Relaxed structures from a DFT study of these cases:
- bis(cyclopentadienyl)dihydridomolybdenum adsorbed on a full inhibitor layer of acetic acid (bound by AcOH → C2H3O2* + ½ H2; 7.4 per nm²) on bare W(110)
- the reaction MoCp2H2 → MoH(C5H5)2* + H* (MoCp2H2 = bis(cyclopentadienyl)dihydridomolybdenum) at a full inhibitor layer of acetic acid (bound by AcOH → C2H3O2* + ½ H2; 7.4 per nm²) on bare W(110)
- the reaction MoCp2H2 → C10H11Mo* + H* (by C-H scission; MoCp2H2 = bis(cyclopentadienyl)dihydridomolybdenum) at a full inhibitor layer of acetic acid (bound by AcOH → C2H3O2* + ½ H2; 7.4 per nm²) on bare W(110)
- the reaction [C2H3O2]* + MoCp2H2 → H* + [C2H3O2]MoH(C5H5)2* (MoCp2H2 = bis(cyclopentadienyl)dihydridomolybdenum) at a full inhibitor layer of acetic acid (bound by AcOH → C2H3O2* + ½ H2; 7.4 per nm²) on bare W(110)
- bis(cyclopentadienyl)dihydridomolybdenum adsorbed on a full inhibitor layer of acetic acid (bound by AcOH → C2H3O2* + ½ H2; 7.4 per nm²), less one molecule per cell, on bare W(110)
- the reaction MoCp2H2 → C10H11Mo* + H* (by C-H scission; MoCp2H2 = bis(cyclopentadienyl)dihydridomolybdenum) at a full inhibitor layer of acetic acid (bound by AcOH → C2H3O2* + ½ H2; 7.4 per nm²), less one molecule per cell, on bare W(110)
- the reaction MoCp2H2 → MoH(C5H5)2* + H* (MoCp2H2 = bis(cyclopentadienyl)dihydridomolybdenum) at a full inhibitor layer of acetic acid (bound by AcOH → C2H3O2* + ½ H2; 7.4 per nm²), less one molecule per cell, on bare W(110)
- the reaction [C2H3O2]* + MoCp2H2 → H* + [C2H3O2]MoH(C5H5)2* (MoCp2H2 = bis(cyclopentadienyl)dihydridomolybdenum) at a full inhibitor layer of acetic acid (bound by AcOH → C2H3O2* + ½ H2; 7.4 per nm²), less one molecule per cell, on bare W(110)

They can include metastable forms and reference structures, such as a clean host or a free molecule. Learned potentials proposed many of the starting structures, and made any amorphous part.

A slab (C30H42MoO20W84), relaxed in r2SCAN+rVV10 with the first 42 atoms held:
177
Lattice="12.9382 0 0 -5.9863 11.47 0 0 0 30" pbc="T T F"
W 3.862 0.273 6
W 11.586 0.819 6
W 6.373 1.365 6
W 1.159 1.912 6
W 8.883 2.458 6
W 3.669 3.004 6
W -1.545 3.55 6
W 6.179 4.096 6
W 0.965 4.643 6
W 8.69 5.189 6
W 3.476 5.735 6
W -1.738 6.281 6
W 5.986 6.827 6
W 0.772 7.374 6
W 8.497 7.92 6
W 3.283 8.466 6
W -1.931 9.012 6
W 5.793 9.558 6
W 0.579 10.104 6
W -4.635 10.651 6
W 3.09 11.197 6
W 0 0 8.235
W 7.724 0.546 8.235
W 2.51 1.092 8.235
W 10.235 1.639 8.235
W 5.021 2.185 8.235
W -0.193 2.731 8.235
W 7.531 3.277 8.235
W 2.317 3.823 8.235
W 10.042 4.37 8.235
W 4.828 4.916 8.235
W -0.386 5.462 8.235
W 7.338 6.008 8.235
W 2.124 6.554 8.235
W -3.09 7.101 8.235
W 4.635 7.647 8.235
W -0.579 8.193 8.235
W 7.145 8.739 8.235
W 1.931 9.285 8.235
W -3.283 9.832 8.235
W 4.441 10.378 8.235
W -0.772 10.924 8.235
W 5.969 6.806 10.44
W 3.86 0.277 10.473
W 11.595 0.816 10.471
W 6.377 1.366 10.483
W 1.158 1.92 10.475
W 8.89 2.456 10.463
W 3.671 3.008 10.454
W -1.55 3.551 10.463
W 6.181 4.087 10.466
W 0.968 4.642 10.467
W 8.685 5.189 10.46
W 3.475 5.735 10.467
W -1.736 6.288 10.462
W 0.77 7.373 10.479
W 8.494 7.919 10.459
W 3.277 8.466 10.462
W -1.93 9.019 10.458
W 5.797 9.559 10.466
W 0.577 10.112 10.465
W -4.619 10.669 10.465
W 3.096 11.193 10.456
W 7.137 8.709 12.536
W 12.908 0.034 12.702
W 7.749 0.541 12.683
W 2.543 1.108 12.676
W 10.226 1.647 12.665
W 5.019 2.205 12.691
W -0.176 2.738 12.676
W 7.515 3.288 12.674
W 2.32 3.853 12.695
W 10.037 4.358 12.668
W 4.808 4.931 12.68
W -0.415 5.48 12.666
W 7.349 6.014 12.655
W 2.108 6.556 12.678
W -3.11 7.106 12.666
W 4.685 7.654 12.66
W -0.597 8.197 12.682
W 1.957 9.271 12.664
W -3.254 9.837 12.712
W 4.445 10.36 12.698
W -0.748 10.909 12.67
H -5.007 10.025 13.542
O 2.516 0.868 14.744
O 10.245 1.896 14.733
O 0.036 2.893 14.744
O 7.304 3.223 14.743
O 9.998 4.11 14.746
O 4.892 5.227 14.736
O -0.458 5.693 14.727
O 7.541 6.242 14.732
O -3.297 6.968 14.736
O 4.805 7.452 14.743
O 1.984 9.048 14.727
O 4.629 10.513 14.747
O -0.51 10.981 14.725
O 7.538 0.349 14.763
O 5.239 2.388 14.761
O 2.098 3.735 14.75
O 2.157 6.83 14.763
O -0.651 7.912 14.763
O -3.146 10.131 14.801
O 6.651 11.447 14.798
C 10.112 2.998 15.342
C 1.07 3.305 15.35
C 4.905 6.34 15.345
C 8.591 6.61 15.346
C -0.611 6.788 15.345
C 2.139 7.957 15.348
C 0.544 11.315 15.342
C 6.256 2.855 15.354
C 5.621 10.992 15.381
C -3.301 11.248 15.374
C 6.249 2.971 16.843
C 10.107 2.966 16.835
C 1.065 3.286 16.843
C 5.065 6.323 16.827
C -0.725 6.714 16.833
C 8.564 6.662 16.831
C 2.334 8.034 16.827
C 0.56 11.09 16.819
C 5.594 10.962 16.863
C -3.28 11.282 16.864
H 3.209 8.655 17.025
H 0.16 10.096 17.018
H 6.559 3.976 17.124
H -1.456 5.947 17.091
H 6.032 5.884 17.057
H 2.675 0.837 17.227
H 9.475 2.147 17.179
H 0.769 2.296 17.194
H 5.262 2.76 17.246
H 11.122 2.764 17.184
H 2.047 3.545 17.232
H 9.764 3.913 17.245
H 0.326 4.003 17.207
H 8.181 5.719 17.225
H -3.378 6.845 17.219
H 7.894 7.465 17.183
H 6.037 10.014 17.224
H -2.367 10.794 17.207
H 4.568 11.016 17.224
H 1.567 11.185 17.22
H 5.882 0.332 17.31
H 12.178 0.306 17.273
H 6.982 2.282 17.266
H 4.302 5.685 17.275
H 0.232 6.403 17.256
H 2.477 7.048 17.259
H 5.051 7.322 17.254
H -1.014 7.671 17.259
H 1.478 8.518 17.294
H -4.125 10.719 17.272
H -2.813 8.828 18.11
C 6.673 8.628 18.945
C -2.752 8.792 19.184
H 7.3 6.53 19.463
H 5.839 10.603 19.59
H -3.184 6.65 19.664
H -2.3 10.904 19.738
C 6.899 7.48 19.794
C 6.131 9.596 19.856
C -2.969 7.647 20.011
C -2.484 9.888 20.046
H -4.756 10.714 20.006
Mo -4.653 9.091 20.455
C 6.561 7.759 21.161
C 6.072 9.091 21.187
C -2.827 8.041 21.379
C -2.52 9.427 21.386
H -4.811 9.973 21.884
H 6.633 7.1 22.014
H 5.737 9.618 22.069
H -2.898 7.402 22.244
H -2.37 10.035 22.263

A slab (C20H30O20W84), relaxed in r2SCAN+rVV10 with the first 42 atoms held:
154
Lattice="12.9382 0 0 -5.9863 11.47 0 0 0 25" pbc="T T F"
W 3.862 0.273 6
W 11.586 0.819 6
W 6.373 1.365 6
W 1.159 1.912 6
W 8.883 2.458 6
W 3.669 3.004 6
W -1.545 3.55 6
W 6.179 4.096 6
W 0.965 4.643 6
W 8.69 5.189 6
W 3.476 5.735 6
W -1.738 6.281 6
W 5.986 6.827 6
W 0.772 7.374 6
W 8.497 7.92 6
W 3.283 8.466 6
W -1.931 9.012 6
W 5.793 9.558 6
W 0.579 10.104 6
W -4.635 10.651 6
W 3.09 11.197 6
W 0 0 8.235
W 7.724 0.546 8.235
W 2.51 1.092 8.235
W 10.235 1.639 8.235
W 5.021 2.185 8.235
W -0.193 2.731 8.235
W 7.531 3.277 8.235
W 2.317 3.823 8.235
W 10.042 4.37 8.235
W 4.828 4.916 8.235
W -0.386 5.462 8.235
W 7.338 6.008 8.235
W 2.124 6.554 8.235
W -3.09 7.101 8.235
W 4.635 7.647 8.235
W -0.579 8.193 8.235
W 7.145 8.739 8.235
W 1.931 9.285 8.235
W -3.283 9.832 8.235
W 4.441 10.378 8.235
W -0.772 10.924 8.235
W 3.858 0.274 10.469
W 11.591 0.816 10.47
W 6.375 1.364 10.484
W 1.156 1.919 10.472
W 8.887 2.456 10.466
W 3.67 3.005 10.459
W -1.552 3.548 10.467
W 6.179 4.088 10.467
W 0.966 4.639 10.467
W 8.683 5.189 10.462
W 3.477 5.734 10.468
W -1.736 6.283 10.464
W 5.973 6.812 10.45
W 0.771 7.37 10.479
W 8.495 7.922 10.457
W 3.278 8.465 10.463
W -1.929 9.014 10.453
W 5.798 9.561 10.463
W 0.578 10.109 10.465
W -4.62 10.671 10.455
W 3.093 11.193 10.458
W 7.153 8.748 12.536
W 12.93 -0.001 12.679
W 7.736 0.534 12.685
W 2.528 1.08 12.681
W 10.218 1.646 12.676
W 5.012 2.198 12.686
W -0.18 2.724 12.678
W 7.511 3.293 12.672
W 2.316 3.836 12.687
W 10.035 4.359 12.671
W 4.811 4.935 12.679
W -0.414 5.468 12.666
W 7.346 6.012 12.657
W 2.116 6.551 12.673
W -3.11 7.113 12.655
W 4.676 7.654 12.663
W -0.591 8.191 12.681
W 1.957 9.268 12.665
W -3.292 9.831 12.685
W 4.449 10.367 12.683
W -0.756 10.901 12.664
O 10.241 1.898 14.75
O 7.299 3.225 14.745
O 4.883 5.227 14.749
O -0.47 5.682 14.739
O -3.295 7.007 14.736
O 1.971 9.033 14.737
O -0.551 10.966 14.729
O 7.501 0.338 14.772
O 2.516 0.82 14.761
O 5.233 2.385 14.768
O 0.04 2.855 14.76
O 2.103 3.709 14.753
O 9.994 4.115 14.756
O 7.532 6.3 14.758
O 2.142 6.81 14.767
O 4.794 7.458 14.767
O -0.663 7.904 14.764
O -3.296 10.064 14.762
O 4.626 10.506 14.753
O 6.724 11.265 14.777
C 10.101 3.004 15.35
C 8.573 6.721 15.342
C -0.649 6.779 15.344
C 2.1 7.936 15.348
C 0.5 11.313 15.344
C 6.249 2.859 15.352
C 1.079 3.274 15.352
C 4.883 6.338 15.353
C 5.657 10.908 15.361
C -3.364 11.178 15.358
C 6.247 2.996 16.843
C 10.085 2.978 16.846
C 1.088 3.255 16.849
C 5.013 6.308 16.844
C -0.86 6.708 16.825
C 8.509 6.957 16.821
C 2.223 8 16.839
C 0.501 11.109 16.826
C 5.625 10.917 16.859
C -3.334 11.164 16.854
H -1.659 5.992 17.023
H 7.653 7.599 17.04
H 0.137 10.103 17.031
H 6.602 3.991 17.106
H 6.005 5.938 17.094
H 3.049 8.668 17.088
H 12.234 0.25 17.249
H 2.834 0.692 17.246
H 9.514 2.117 17.191
H 0.767 2.274 17.204
H 5.251 2.831 17.248
H 11.111 2.868 17.205
H 2.083 3.483 17.225
H 9.664 3.899 17.243
H 0.376 3.996 17.219
H -3.519 7.435 17.17
H -1.121 7.685 17.227
H 6.021 9.965 17.229
H -2.562 10.473 17.193
H -4.296 10.799 17.224
H 4.6 11.023 17.207
H 1.497 11.246 17.242
H 5.787 0.333 17.293
H 6.949 2.281 17.275
H 4.286 5.612 17.264
H 0.044 6.338 17.312
H 2.392 7.014 17.263
H 4.884 7.298 17.271
H 1.319 8.43 17.266
H 8.358 6.014 17.351

A slab (C30H42MoO20W84, net moment 0.5 μB), relaxed in r2SCAN+rVV10 with the first 42 atoms held:
177
Lattice="12.9382 0 0 -5.9863 11.47 0 0 0 30" pbc="T T F"
W 3.862 0.273 6
W 11.586 0.819 6
W 6.373 1.365 6
W 1.159 1.912 6
W 8.883 2.458 6
W 3.669 3.004 6
W -1.545 3.55 6
W 6.179 4.096 6
W 0.965 4.643 6
W 8.69 5.189 6
W 3.476 5.735 6
W -1.738 6.281 6
W 5.986 6.827 6
W 0.772 7.374 6
W 8.497 7.92 6
W 3.283 8.466 6
W -1.931 9.012 6
W 5.793 9.558 6
W 0.579 10.104 6
W -4.635 10.651 6
W 3.09 11.197 6
W 0 0 8.235
W 7.724 0.546 8.235
W 2.51 1.092 8.235
W 10.235 1.639 8.235
W 5.021 2.185 8.235
W -0.193 2.731 8.235
W 7.531 3.277 8.235
W 2.317 3.823 8.235
W 10.042 4.37 8.235
W 4.828 4.916 8.235
W -0.386 5.462 8.235
W 7.338 6.008 8.235
W 2.124 6.554 8.235
W -3.09 7.101 8.235
W 4.635 7.647 8.235
W -0.579 8.193 8.235
W 7.145 8.739 8.235
W 1.931 9.285 8.235
W -3.283 9.832 8.235
W 4.441 10.378 8.235
W -0.772 10.924 8.235
W 5.969 6.806 10.44
W 3.86 0.277 10.473
W 11.595 0.816 10.471
W 6.377 1.366 10.483
W 1.158 1.92 10.476
W 8.89 2.456 10.463
W 3.672 3.008 10.455
W -1.549 3.551 10.463
W 6.181 4.087 10.466
W 0.969 4.642 10.467
W 8.685 5.189 10.459
W 3.476 5.735 10.467
W -1.736 6.288 10.462
W 0.77 7.373 10.479
W 8.494 7.92 10.46
W 3.277 8.466 10.462
W -1.93 9.019 10.458
W 5.797 9.559 10.466
W 0.577 10.112 10.465
W -4.618 10.669 10.465
W 3.096 11.193 10.456
W 7.137 8.71 12.536
W 12.907 0.034 12.702
W 7.749 0.541 12.683
W 2.543 1.108 12.676
W 10.226 1.647 12.665
W 5.019 2.206 12.692
W -0.175 2.738 12.676
W 7.516 3.288 12.674
W 2.32 3.853 12.694
W 10.037 4.359 12.667
W 4.808 4.931 12.68
W -0.414 5.48 12.665
W 7.349 6.014 12.654
W 2.108 6.556 12.678
W -3.11 7.106 12.665
W 4.684 7.654 12.66
W -0.597 8.196 12.682
W 1.957 9.271 12.664
W -3.253 9.837 12.712
W 4.445 10.361 12.696
W -0.748 10.909 12.669
H -5.009 10.027 13.543
O 2.517 0.866 14.747
O 10.245 1.897 14.734
O 0.037 2.893 14.745
O 7.305 3.224 14.743
O 9.999 4.112 14.745
O 4.891 5.228 14.739
O -0.457 5.692 14.727
O 7.541 6.244 14.734
O -3.297 6.969 14.737
O 4.806 7.454 14.744
O 1.983 9.048 14.728
O 4.627 10.515 14.748
O -0.511 10.982 14.726
O 7.537 0.349 14.764
O 5.24 2.389 14.762
O 2.099 3.735 14.751
O 2.157 6.83 14.765
O -0.651 7.912 14.764
O -3.147 10.128 14.803
O 6.649 11.448 14.802
C 10.114 3 15.341
C 4.906 6.341 15.347
C 8.591 6.611 15.346
C -0.61 6.787 15.345
C 2.139 7.957 15.349
C 0.543 11.316 15.342
C 6.258 2.856 15.354
C 1.071 3.305 15.35
C 5.617 10.996 15.382
C -3.301 11.246 15.375
C 6.251 2.976 16.843
C 10.111 2.971 16.835
C 1.067 3.287 16.844
C 5.069 6.327 16.828
C -0.725 6.711 16.833
C 8.565 6.666 16.833
C 2.333 8.034 16.828
C 0.558 11.093 16.821
C 5.582 10.975 16.867
C -3.281 11.278 16.867
H 3.208 8.656 17.026
H 0.158 10.099 17.02
H 6.558 3.982 17.121
H -1.456 5.945 17.09
H 6.038 5.89 17.058
H 2.674 0.832 17.231
H 9.484 2.15 17.183
H 0.768 2.298 17.195
H 5.263 2.763 17.246
H 11.128 2.778 17.183
H 2.05 3.543 17.232
H 9.762 3.918 17.242
H 0.33 4.007 17.207
H 8.181 5.723 17.228
H -3.376 6.847 17.218
H 7.897 7.469 17.183
H 6.023 10.031 17.233
H -2.369 10.789 17.21
H 4.553 11.031 17.219
H 1.564 11.189 17.222
H 5.88 0.337 17.31
H 12.162 0.323 17.273
H 6.985 2.289 17.267
H 4.308 5.688 17.28
H 0.232 6.4 17.256
H 2.476 7.049 17.261
H 5.052 7.326 17.254
H -1.014 7.669 17.259
H 1.476 8.518 17.294
H -4.129 10.715 17.27
H -2.829 8.823 18.136
C 6.675 8.604 18.987
C -2.759 8.783 19.209
H 7.292 6.508 19.517
H 5.841 10.585 19.611
H -3.171 6.637 19.677
C 6.892 7.461 19.841
H -2.323 10.896 19.768
C 6.131 9.581 19.887
C -2.96 7.633 20.03
C -2.5 9.878 20.074
H -4.767 10.702 20.058
Mo -4.657 9.077 20.489
C 6.549 7.75 21.204
C 6.068 9.085 21.221
C -2.816 8.02 21.398
C -2.525 9.409 21.414
H -4.811 9.984 21.903
H 6.616 7.096 22.062
H 5.732 9.618 22.098
H -2.888 7.376 22.259
H -2.375 10.012 22.294
